Relaxed structures: R-3m Sb2Te3(0001) on Fd-3m C(100)

5 cells of Sb2Te3(0001) on 12 of C(100), with [10-10] along [001]; the film is strained by −0.3% and −4.0% in the plane and +2.3% along its normal. The learned potential PET-MAD placed the film on the substrate, for up to three pairs of terminations. DFT then relaxed up to 6 Å on each side of the interface, with the rest of the substrate held and the rest of the film rigid, and the same atoms of each slab alone.

The interface (192 C, 24 H, 30 Sb and 45 Te atoms), relaxed in r2SCAN+rVV10:
291
Lattice="5.0329 5.0329 0 -10.0658 5.0329 0 0 0 60.48" pbc="T T F"
H -0.246 1.26 7.387
H -5.279 3.776 7.387
H -2.762 3.776 7.387
H -0.246 3.776 7.387
H 2.271 3.776 7.387
H -7.795 6.293 7.387
H -5.279 6.293 7.387
H -2.762 6.293 7.387
H -0.246 6.293 7.387
H 2.271 6.293 7.387
H -5.279 8.809 7.387
H -2.762 8.809 7.387
H -1.362 1.256 8.152
H 1.155 1.256 8.152
H -6.395 3.772 8.152
H -3.878 3.772 8.152
H -1.362 3.772 8.152
H 1.155 3.772 8.152
H 3.671 3.772 8.152
H -6.395 6.288 8.152
H -3.878 6.288 8.152
H -1.362 6.288 8.152
H 1.154 6.288 8.152
H -3.878 8.805 8.152
C -2.368 1.259 8.404
C 0.148 1.259 8.404
C -7.401 3.775 8.404
C -4.884 3.775 8.404
C -2.368 3.776 8.404
C 0.149 3.776 8.404
C 2.665 3.775 8.404
C -7.401 6.292 8.404
C -4.884 6.292 8.404
C -2.368 6.292 8.404
C 0.148 6.292 8.404
C -4.884 8.808 8.404
C -2.522 2.517 9.239
C -0.005 2.517 9.239
C 2.511 2.517 9.239
C -7.554 5.034 9.239
C -5.038 5.034 9.239
C -2.522 5.034 9.239
C -0.005 5.034 9.239
C 2.511 5.034 9.239
C 5.028 5.034 9.239
C -0.005 7.55 9.239
C -5.038 7.55 9.239
C -2.522 7.55 9.239
C -3.776 2.517 10.138
C -1.26 2.517 10.138
C 1.256 2.517 10.138
C -8.809 5.033 10.138
C -6.293 5.033 10.138
C -3.776 5.033 10.138
C -1.26 5.033 10.138
C 1.257 5.033 10.138
C 3.773 5.033 10.138
C -6.293 7.55 10.138
C -3.776 7.55 10.138
C -1.26 7.55 10.138
C -1.258 1.258 11.021
C 1.259 1.258 11.021
C -6.291 3.774 11.021
C -3.774 3.774 11.021
C -1.258 3.775 11.021
C 1.259 3.775 11.021
C 3.775 3.774 11.021
C -6.291 6.291 11.021
C -3.774 6.291 11.021
C -1.258 6.291 11.021
C 1.259 6.291 11.021
C -3.774 8.807 11.021
C -2.517 1.258 11.909
C 0 1.258 11.909
C -7.549 3.774 11.909
C -5.033 3.774 11.909
C -2.517 3.774 11.909
C 0 3.774 11.909
C 2.516 3.774 11.909
C -7.55 6.291 11.909
C -5.033 6.291 11.909
C -2.516 6.291 11.909
C 0 6.291 11.909
C -5.033 8.807 11.909
C 0 0 12.795
C -5.033 2.517 12.795
C -2.517 2.517 12.795
C 0 2.517 12.795
C 2.516 2.516 12.795
C -7.549 5.033 12.795
C -5.033 5.033 12.795
C -2.517 5.033 12.795
C 0 5.033 12.795
C 2.517 5.033 12.795
C -5.033 7.549 12.795
C -2.517 7.549 12.795
C -3.775 2.517 13.685
C -1.258 2.517 13.685
C 1.258 2.517 13.685
C -8.808 5.033 13.685
C -6.291 5.033 13.685
C -3.775 5.033 13.685
C -1.258 5.033 13.685
C 1.258 5.033 13.685
C 3.775 5.033 13.685
C -6.291 7.549 13.685
C -3.775 7.549 13.685
C -1.258 7.549 13.685
C -1.258 1.258 14.575
C 1.258 1.258 14.575
C -6.291 3.775 14.575
C -3.775 3.775 14.575
C -1.258 3.775 14.575
C 1.258 3.775 14.575
C 3.775 3.775 14.575
C -6.291 6.291 14.575
C -3.775 6.291 14.575
C -1.258 6.291 14.575
C 1.258 6.291 14.575
C -3.775 8.808 14.575
C -2.516 1.258 15.464
C 0 1.258 15.464
C -7.549 3.775 15.464
C -5.033 3.775 15.464
C -2.517 3.775 15.464
C 0 3.775 15.464
C 2.517 3.775 15.464
C -7.549 6.291 15.464
C -5.033 6.291 15.464
C -2.517 6.291 15.464
C 0 6.291 15.464
C -5.033 8.808 15.464
C 0 0 16.354
C -5.033 2.517 16.354
C -2.517 2.517 16.354
C 0 2.517 16.354
C 2.516 2.516 16.354
C -7.549 5.033 16.354
C -5.033 5.033 16.354
C -2.517 5.033 16.354
C 0 5.033 16.354
C 2.517 5.033 16.354
C -5.033 7.549 16.354
C -2.517 7.549 16.354
C -3.775 2.517 17.244
C -1.258 2.517 17.244
C 1.258 2.517 17.244
C -8.808 5.033 17.244
C -6.291 5.033 17.244
C -3.775 5.033 17.244
C -1.258 5.033 17.244
C 1.258 5.033 17.244
C 3.775 5.033 17.244
C -6.291 7.549 17.244
C -3.775 7.549 17.244
C -1.258 7.549 17.244
C -1.243 1.259 18.131
C 1.244 1.255 18.137
C -6.279 3.776 18.131
C -3.786 3.775 18.129
C -1.244 3.775 18.132
C 1.243 3.775 18.131
C -6.28 6.287 18.137
C -3.785 6.295 18.136
C -1.247 6.294 18.137
C 1.244 6.292 18.133
C -6.28 8.807 18.129
C -3.786 8.807 18.132
C -2.515 1.26 18.953
C -7.548 3.775 18.958
C -2.516 3.78 18.953
C 2.514 3.771 18.951
C -7.553 6.278 18.969
C -2.513 6.303 18.97
C 0 1.254 19.1
C -5.031 3.775 19.091
C 0 3.774 19.1
C -5.032 6.291 19.094
C -0.001 6.297 19.1
C -5.035 8.809 19.089
C -2.516 2.522 19.785
C -7.554 5.003 19.818
C -2.516 5.038 19.789
C 2.518 5.029 19.783
C -7.551 7.546 19.786
C -2.51 7.579 19.815
C -5.031 2.523 20.043
C 0.001 2.516 20.044
C -5.035 5.03 20.034
C 0.001 5.035 20.043
C 5.029 5.029 20.041
C -5.032 7.552 20.027
C -3.682 2.523 20.842
C -1.35 2.521 20.846
C 1.353 2.513 20.847
C -6.387 5.017 20.839
C -3.685 5.038 20.839
C -1.35 5.038 20.846
C 1.353 5.029 20.843
C 3.682 5.031 20.841
C -6.383 7.543 20.83
C -3.68 7.565 20.826
C -8.726 5.013 20.856
C -1.343 7.566 20.861
C -1.827 1.26 21.51
C -3.215 3.782 21.535
C -1.829 3.78 21.532
C 1.829 3.771 21.535
C 3.218 3.769 21.527
C -8.238 6.283 21.518
C -6.849 6.281 21.516
C -3.213 6.303 21.513
C -1.827 6.3 21.523
C 1.828 6.293 21.508
C -6.74 3.783 21.678
C -3.349 8.796 21.671
Te -4.463 8.416 23.592
Te -5.724 3.975 23.659
Te 1.403 2.309 24.622
Te -1.646 5.096 24.819
Te 2.478 6.042 24.823
Sb -7.887 4.696 25.432
Sb 3.403 3.708 26.397
Sb 0.142 6.697 26.416
Sb -0.911 2.775 26.475
Sb -3.99 6.006 26.605
Te -2.317 7.565 28.326
Te -3.29 3.561 28.45
Te 0.755 4.614 28.375
Te -6.36 6.489 28.441
Te -0.214 0.496 28.475
Sb 1.456 2.242 30.424
Sb -5.591 4.255 30.424
Sb -1.564 5.261 30.424
Sb 2.462 6.268 30.424
Sb -4.584 8.281 30.424
Te -0.883 2.926 32.164
Te 3.144 3.932 32.164
Te -7.929 4.939 32.164
Te -3.902 5.945 32.164
Te 0.124 6.952 32.164
Te -0.265 0.524 35.267
Te -3.285 3.544 35.267
Te 0.741 4.55 35.267
Te -6.305 6.564 35.267
Te -2.278 7.57 35.267
Sb 1.43 2.214 37.004
Sb -5.616 4.227 37.004
Sb -1.59 5.234 37.004
Sb 2.436 6.241 37.004
Sb -4.61 8.254 37.004
Te -0.909 2.9 39.023
Te 3.117 3.906 39.023
Te -7.955 4.913 39.023
Te -3.929 5.92 39.023
Te 0.098 6.926 39.023
Sb -0.222 0.564 41.043
Sb -3.242 3.584 41.043
Sb 0.784 4.59 41.043
Sb -6.262 6.603 41.043
Sb -2.235 7.61 41.043
Te 1.466 2.255 42.784
Te -5.58 4.268 42.784
Te -1.554 5.274 42.784
Te 2.473 6.281 42.784
Te -4.574 8.294 42.784
Te -0.936 2.873 45.887
Te 3.09 3.879 45.887
Te -7.982 4.886 45.887
Te -3.956 5.892 45.887
Te 0.07 6.899 45.887
Sb -0.248 0.537 47.624
Sb -3.268 3.556 47.624
Sb 0.758 4.563 47.624
Sb -6.288 6.576 47.624
Sb -2.261 7.583 47.624
Te 1.46 2.25 49.634
Te -5.586 4.263 49.634
Te -1.56 5.27 49.634
Te 2.466 6.276 49.634
Te -4.58 8.29 49.634
Sb -0.856 2.951 51.649
Sb 3.171 3.958 51.649
Sb -7.902 4.965 51.649
Sb -3.876 5.971 51.649
Sb 0.151 6.978 51.649
Te -0.166 0.623 53.383
Te -3.186 3.643 53.383
Te 0.84 4.649 53.383
Te -6.206 6.662 53.383
Te -2.18 7.669 53.383

The strained slab of R-3m Sb2Te3(0001) alone (30 Sb and 45 Te atoms), relaxed in r2SCAN+rVV10:
75
Lattice="5.0329 5.0329 0 -10.0658 5.0329 0 0 0 43.2" pbc="T T F"
Te -2.569 1.313 7.241
Te 1.458 2.319 7.241
Te -5.588 4.335 7.241
Te -1.563 5.341 7.239
Te -4.58 8.359 7.241
Sb -0.867 3.015 8.971
Sb 3.161 4.02 8.971
Sb -7.912 5.026 8.973
Sb -3.885 6.033 8.972
Sb 0.139 7.041 8.971
Te -0.172 0.695 10.989
Te -3.191 3.714 10.989
Te 0.835 4.721 10.989
Te -6.21 6.736 10.989
Te -2.185 7.741 10.99
Sb -2.482 1.4 13.001
Sb 1.544 2.407 13.001
Sb -5.502 4.42 13.001
Sb -1.476 5.427 13.001
Sb -4.495 8.447 13.001
Te -0.794 3.091 14.742
Te 3.232 4.098 14.742
Te -7.84 5.104 14.742
Te -3.814 6.111 14.742
Te 0.213 7.117 14.742
Te -0.177 0.689 17.845
Te -3.196 3.709 17.845
Te 0.83 4.716 17.845
Te -6.216 6.729 17.845
Te -2.19 7.736 17.845
Sb -2.508 1.373 19.582
Sb 1.518 2.38 19.582
Sb -5.528 4.393 19.582
Sb -1.502 5.399 19.582
Sb -4.521 8.419 19.582
Te -0.82 3.065 21.601
Te 3.206 4.072 21.601
Te -7.866 5.078 21.601
Te -3.84 6.085 21.601
Te 0.186 7.092 21.601
Sb -0.133 0.729 23.621
Sb -3.153 3.749 23.621
Sb 0.873 4.756 23.621
Sb -6.173 6.769 23.621
Sb -2.147 7.775 23.621
Te -2.472 1.413 25.362
Te 1.555 2.42 25.362
Te -5.492 4.433 25.362
Te -1.465 5.44 25.362
Te -4.485 8.46 25.362
Te -0.848 3.038 28.465
Te 3.179 4.045 28.465
Te -7.894 5.051 28.465
Te -3.867 6.058 28.465
Te 0.159 7.064 28.465
Sb -0.159 0.702 30.202
Sb -3.179 3.722 30.202
Sb 0.847 4.728 30.202
Sb -6.199 6.742 30.202
Sb -2.173 7.748 30.202
Te -2.478 1.409 32.212
Te 1.549 2.416 32.212
Te -5.497 4.429 32.212
Te -1.471 5.435 32.212
Te -4.491 8.455 32.212
Sb -0.767 3.117 34.227
Sb 3.259 4.123 34.227
Sb -7.813 5.13 34.227
Sb -3.787 6.137 34.227
Sb 0.24 7.143 34.227
Te -0.078 0.788 35.961
Te -3.098 3.808 35.961
Te 0.929 4.814 35.961
Te -6.117 6.828 35.961
Te -2.091 7.834 35.961
